Relaxed structures from a DFT study of a free-standing (001) film of 6 cation layers cut from polar orthorhombic (Pca21) ZrO2; polar axis c, with 2 × (O replaced by NH) on each face per 27 Å² cell, faces named by its polarization as cut

They can include metastable forms, forms that only their symmetry keeps from distorting, and reference structures, such as a clean host or a free molecule. Many lattices were held, and may come from another functional. Learned potentials proposed many of the starting structures, and made any amorphous part.

A film (4 H, 4 N, 20 O and 12 Zr atoms), relaxed in r2SCAN+rVV10:
40
Lattice="5.0622 0 0 0 5.2732 0 0 0 30.6" pbc="T T F"
H 4.65 1.499 6.976
H 0.407 2.931 6.994
N 5.057 2.209 7.576
O 0 4.845 7.968
Zr 0.967 0.889 9.142
Zr 4.072 3.553 9.137
O 2.532 2.193 9.736
O 2.511 4.834 9.848
N 0.025 2.253 10.396
O 5 4.887 10.539
Zr 3.581 0.97 11.33
Zr 1.443 3.547 11.331
O 2.014 0.101 12.348
O 2.985 2.726 12.347
O 4.545 0.856 13.145
O 0.459 3.485 13.141
Zr 1.044 0.017 14.154
Zr 3.976 2.652 14.175
O 2.469 1.317 15.055
O 2.541 3.949 15.062
O 0.011 1.422 15.588
O 4.999 4.055 15.58
Zr 3.572 0.081 16.478
Zr 1.441 2.72 16.477
O 2.982 1.873 17.501
O 2.003 4.536 17.495
O 0.444 2.664 18.292
O 4.532 5.264 18.297
Zr 3.991 1.801 19.307
Zr 1.062 4.441 19.312
N 2.565 3.122 20.137
O 2.484 0.482 20.242
O 5.057 0.549 20.824
O 0.009 3.181 20.872
Zr 1.559 1.928 21.509
Zr 3.506 4.389 21.506
O 2.499 3.194 22.75
N 2.57 0.553 23.016
H 3.003 1.26 23.601
H 2.144 5.135 23.624

A film (4 H, 4 N, 20 O and 12 Zr atoms), relaxed in r2SCAN+rVV10:
40
Lattice="5.0622 0 0 0 5.2732 0 0 0 31" pbc="T T F"
H 0.348 1.699 7.002
H 4.292 0.596 7.403
N 4.928 1.293 7.806
O 2.572 4.212 7.896
Zr 3.628 2.894 8.949
Zr 1.378 0.077 9.154
O 0.23 3.679 9.65
N 2.621 1.467 9.978
O 2.585 4.099 10.504
O 0.195 0.979 10.765
Zr 1.28 2.708 11.418
Zr 3.654 0.176 11.722
O 4.691 3.589 12.269
O 2.301 1.458 12.741
O 2.313 4.102 13.057
O 4.718 0.98 13.431
Zr 3.675 2.81 14.03
Zr 1.295 0.155 14.35
O 0.248 3.616 14.927
O 2.647 1.478 15.344
O 2.648 4.114 15.656
O 0.248 0.979 16.074
Zr 1.296 2.791 16.65
Zr 3.676 0.172 16.97
O 4.719 3.614 17.569
O 2.314 1.464 17.942
O 2.302 4.093 18.259
O 4.691 0.949 18.732
Zr 3.654 2.81 19.278
Zr 1.28 0.068 19.583
O 0.196 3.61 20.235
O 2.587 1.457 20.496
N 2.622 4.099 21.022
O 0.232 1.037 21.351
Zr 1.379 2.709 21.846
Zr 3.629 0.253 22.051
O 2.573 1.57 23.104
N 4.93 3.924 23.194
H 4.294 3.228 23.599
H 0.351 4.332 23.998

A film (4 H, 4 N, 20 O and 12 Zr atoms), relaxed in r2SCAN+rVV10:
40
Lattice="5.0622 0 0 0 5.2732 0 0 0 31" pbc="T T F"
H 2.143 3.595 6.975
H 3.334 4.633 7.325
N 2.65 4.006 7.76
O 4.993 1.179 8.039
Zr 3.845 2.486 9.07
Zr 1.216 0.085 9.18
O 0.196 3.706 9.742
N 2.519 1.368 10.066
O 2.584 4.028 10.502
O 0.027 1.122 10.721
Zr 1.292 2.737 11.464
Zr 3.576 0.117 11.733
O 4.682 3.6 12.324
O 2.258 1.418 12.774
O 2.283 4.067 13.079
O 4.689 0.962 13.442
Zr 3.665 2.777 14.056
Zr 1.255 0.14 14.377
O 0.222 3.596 14.962
O 2.617 1.457 15.372
O 2.621 4.096 15.68
O 0.216 0.964 16.092
Zr 1.273 2.776 16.677
Zr 3.645 0.154 16.994
O 4.693 3.597 17.597
O 2.285 1.444 17.969
O 2.275 4.074 18.285
O 4.664 0.932 18.756
Zr 3.63 2.793 19.304
Zr 1.253 0.051 19.609
O 0.17 3.593 20.263
O 2.561 1.44 20.522
N 2.595 4.082 21.048
O 0.206 1.02 21.377
Zr 1.353 2.692 21.873
Zr 3.603 0.237 22.076
O 2.548 1.554 23.13
N 4.903 3.907 23.22
H 4.266 3.21 23.622
H 0.322 4.313 24.025

A film (4 H, 4 N, 20 O and 12 Zr atoms), relaxed in r2SCAN+rVV10:
40
Lattice="5.0622 0 0 0 5.2732 0 0 0 30.7" pbc="T T F"
H 4.691 1.502 7.011
H 0.448 2.934 7.026
N 0.035 2.213 7.609
O 0.048 4.849 8.002
Zr 1.011 0.895 9.176
Zr 4.116 3.56 9.171
O 2.576 2.2 9.769
O 2.556 4.841 9.882
N 0.069 2.26 10.429
O 5.044 4.895 10.572
Zr 3.625 0.977 11.363
Zr 1.486 3.555 11.365
O 2.057 0.11 12.38
O 3.029 2.734 12.379
O 4.588 0.864 13.177
O 0.503 3.494 13.175
Zr 1.089 0.026 14.187
Zr 4.019 2.661 14.208
O 2.513 1.325 15.09
O 2.586 3.959 15.089
O 0.056 1.431 15.617
O 5.044 4.064 15.616
Zr 3.62 0.091 16.519
Zr 1.488 2.729 16.499
O 3.038 1.903 17.528
O 2.055 4.533 17.527
O 4.584 0.012 18.328
O 0.501 2.662 18.328
Zr 4.017 1.846 19.339
Zr 1.095 4.426 19.342
O 2.511 0.507 20.133
N 2.602 3.142 20.275
O 0.025 0.567 20.823
O 0.047 3.209 20.936
Zr 1.585 1.846 21.534
Zr 3.544 4.512 21.528
O 2.589 0.564 22.702
N 2.559 3.199 23.095
H 2.972 2.482 23.681
H 2.153 3.915 23.689

A film (4 H, 4 N, 20 O and 12 Zr atoms), relaxed in r2SCAN+rVV10:
40
Lattice="5.0622 0 0 0 5.2732 0 0 0 30.6" pbc="T T F"
H 4.677 0.264 6.983
H 0.473 4.138 6.996
N 0.041 4.841 7.586
O 5.046 2.2 7.852
Zr 0.985 0.999 9.096
Zr 4.102 3.461 9.093
O 2.551 2.209 9.729
O 2.537 4.842 9.777
O 5.026 4.907 10.36
N 0.045 2.266 10.465
Zr 3.604 0.949 11.289
Zr 1.471 3.589 11.294
O 2.013 0.123 12.306
O 2.986 2.723 12.309
O 4.546 0.848 13.106
O 0.461 3.512 13.099
Zr 1.053 0.027 14.124
Zr 3.985 2.661 14.124
O 2.482 1.325 15.022
O 2.554 3.958 15.012
O 0.024 1.431 15.539
O 5.012 4.064 15.547
Zr 3.589 0.09 16.447
Zr 1.457 2.728 16.425
O 3.007 1.901 17.457
O 2.026 4.53 17.454
O 4.556 0.012 18.255
O 0.47 2.661 18.255
Zr 3.987 1.845 19.267
Zr 1.065 4.424 19.269
O 2.482 0.505 20.06
N 2.572 3.14 20.203
O 5.057 0.565 20.751
O 0.017 3.206 20.864
Zr 1.555 1.844 21.462
Zr 3.513 4.509 21.456
O 2.559 0.562 22.63
N 2.529 3.197 23.023
H 2.942 2.48 23.609
H 2.123 3.912 23.617
